Relaxed structures: Pa-3 PtAs2(110) on F-43m CdS(110)

1 cell of PtAs2(110) on 2 of CdS(110), with [001] along [001]; the film is strained by −2.2% and −2.2% in the plane and +1.9% along its normal. The learned potential PET-MAD placed the film on the substrate, for up to three pairs of terminations. DFT then relaxed up to 6 Å on each side of the interface, with the rest of the substrate held and the rest of the film rigid, and the same atoms of each slab alone.

The interface (44 As, 22 Cd, 22 Pt and 22 S atoms), relaxed in r2SCAN+rVV10:
110
Lattice="0 5.862 0 -8.2902 0 0 0 0 60.48" pbc="T T F"
S -6.21 1.59 7.315
S -2.065 1.59 7.315
Cd -8.283 0.443 7.964
Cd -4.138 0.443 7.964
Cd -6.213 2.965 9.412
Cd -2.067 2.965 9.412
S -8.285 4.418 9.581
S -4.14 4.418 9.581
Cd -8.287 0.048 11.647
Cd -4.142 0.048 11.647
S -6.214 1.511 11.553
S -2.069 1.511 11.553
Cd -6.218 2.931 13.657
Cd -2.072 2.931 13.657
S -4.145 4.396 13.657
S 0 4.396 13.657
Cd -4.145 0 15.73
Cd 0 0 15.73
S -6.218 1.466 15.73
S -2.072 1.466 15.73
Cd -6.218 2.931 17.802
Cd -2.072 2.931 17.802
S -4.145 4.396 17.802
S 0 4.396 17.802
Cd -4.145 0 19.875
Cd 0 0 19.875
S -6.218 1.466 19.875
S -2.072 1.466 19.875
Cd -6.218 2.931 21.947
Cd -2.072 2.931 21.947
S -4.145 4.396 21.947
S 0 4.396 21.947
Cd -4.13 0.067 23.942
Cd -0.035 0.043 23.984
S -6.232 1.473 24.021
S -2.076 1.528 24.073
S -4.151 4.409 25.962
S -0.025 4.39 26.025
Cd -6.226 2.99 26.061
Cd -2.095 2.956 26.225
Cd -4.135 0.165 27.894
Cd -8.218 5.713 28.128
S -1.951 1.396 28.235
S -6.194 1.562 28.152
As -2.972 4.151 29.586
As -7.214 5.444 30.53
Pt -6.177 1.787 30.605
Pt -2.4 1.973 30.585
As -5.227 4.021 30.682
As -0.135 2.555 31.545
As -2.265 5.53 31.483
Pt -0.112 4.78 32.641
As -5.252 1.2 32.744
As -3.294 2.555 32.767
Pt -4.281 4.81 32.809
As -0.14 1.212 33.616
As -6.374 4.122 33.89
As -1.199 4.145 34.843
Pt -6.371 1.876 34.864
Pt -2.187 1.879 34.868
As -3.172 5.484 34.9
As -6.351 5.482 35.855
As -4.279 2.554 36.027
As -1.129 1.212 37.018
As -7.446 2.553 37.021
Pt -4.284 4.814 37.022
Pt -0.139 4.813 37.019
As -4.293 1.213 38.018
As -2.215 4.14 38.185
Pt -6.36 1.884 39.178
Pt -2.212 1.879 39.182
As -5.377 4.155 39.183
As -7.341 5.475 39.175
As -2.206 5.482 40.174
As -0.134 2.554 40.346
As -5.274 1.212 41.337
As -3.3 2.553 41.34
Pt -4.284 4.813 41.337
Pt -0.139 4.814 41.341
As -0.148 1.213 42.337
As -6.36 4.14 42.504
Pt -6.357 1.879 43.5
Pt -2.215 1.884 43.496
As -1.232 4.155 43.502
As -3.196 5.475 43.494
As -6.351 5.482 44.493
As -4.279 2.554 44.664
As -1.129 1.212 45.655
As -7.446 2.553 45.659
Pt -4.284 4.814 45.66
Pt -0.139 4.813 45.656
As -4.293 1.213 46.656
As -2.215 4.14 46.822
Pt -6.39 1.887 47.795
Pt -2.195 1.88 47.824
As -5.418 4.147 47.786
As -7.386 5.477 47.841
As -2.181 5.479 48.81
As -0.134 2.545 49.082
As -5.243 1.187 49.856
As -3.321 2.585 49.947
Pt -4.296 4.805 49.869
Pt -0.154 4.818 50.086
As -0.088 1.197 51.154
As -6.3 4.103 51.274
Pt -6.145 1.74 52.006
Pt -2.259 1.949 51.986
As -3.289 5.565 52.036
As -1.274 4.141 52.298
As -5.534 5.524 53.166

The strained slab of Pa-3 PtAs2(110) alone (44 As and 22 Pt atoms), relaxed in r2SCAN+rVV10:
66
Lattice="0 5.862 0 -8.2902 0 0 0 0 38.4" pbc="T T F"
As -3.003 4.188 7.377
As -7.282 5.581 8.277
As -5.268 4.125 8.488
Pt -6.296 1.899 8.608
Pt -2.439 2.043 8.568
As -2.279 5.548 9.315
As -0.196 2.638 9.379
Pt -0.123 4.848 10.468
As -5.261 1.173 10.604
As -3.353 2.576 10.691
Pt -4.282 4.817 10.658
As -0.154 1.261 11.444
As -6.397 4.16 11.724
Pt -6.39 1.905 12.716
Pt -2.195 1.895 12.737
As -1.197 4.17 12.694
As -3.175 5.493 12.761
As -6.363 5.503 13.713
As -4.292 2.574 13.885
As -1.141 1.232 14.876
As -7.458 2.574 14.88
Pt -4.296 4.834 14.88
Pt -0.152 4.833 14.877
As -4.306 1.233 15.876
As -2.227 4.16 16.043
Pt -6.372 1.904 17.036
Pt -2.224 1.9 17.04
As -5.389 4.176 17.041
As -7.354 5.495 17.033
As -2.218 5.503 18.032
As -0.147 2.574 18.204
As -5.286 1.232 19.195
As -3.313 2.574 19.198
Pt -4.297 4.833 19.195
Pt -0.151 4.834 19.199
As -0.16 1.233 20.195
As -6.372 4.16 20.362
Pt -6.37 1.9 21.358
Pt -2.227 1.904 21.354
As -1.244 4.176 21.36
As -3.208 5.495 21.352
As -6.363 5.503 22.351
As -4.292 2.574 22.522
As -1.141 1.232 23.514
As -7.458 2.574 23.517
Pt -4.296 4.834 23.518
Pt -0.152 4.833 23.514
As -4.306 1.233 24.514
As -2.227 4.16 24.68
As -5.43 4.168 25.645
Pt -6.402 1.907 25.653
Pt -2.207 1.9 25.682
As -7.399 5.497 25.7
As -2.193 5.5 26.668
As -0.146 2.565 26.94
As -5.255 1.207 27.715
Pt -4.308 4.825 27.727
As -3.334 2.605 27.805
Pt -0.167 4.839 27.944
As -0.1 1.218 29.013
As -6.312 4.123 29.132
Pt -2.271 1.97 29.844
Pt -6.157 1.76 29.864
As -3.301 5.585 29.894
As -1.287 4.162 30.156
As -5.546 5.544 31.024
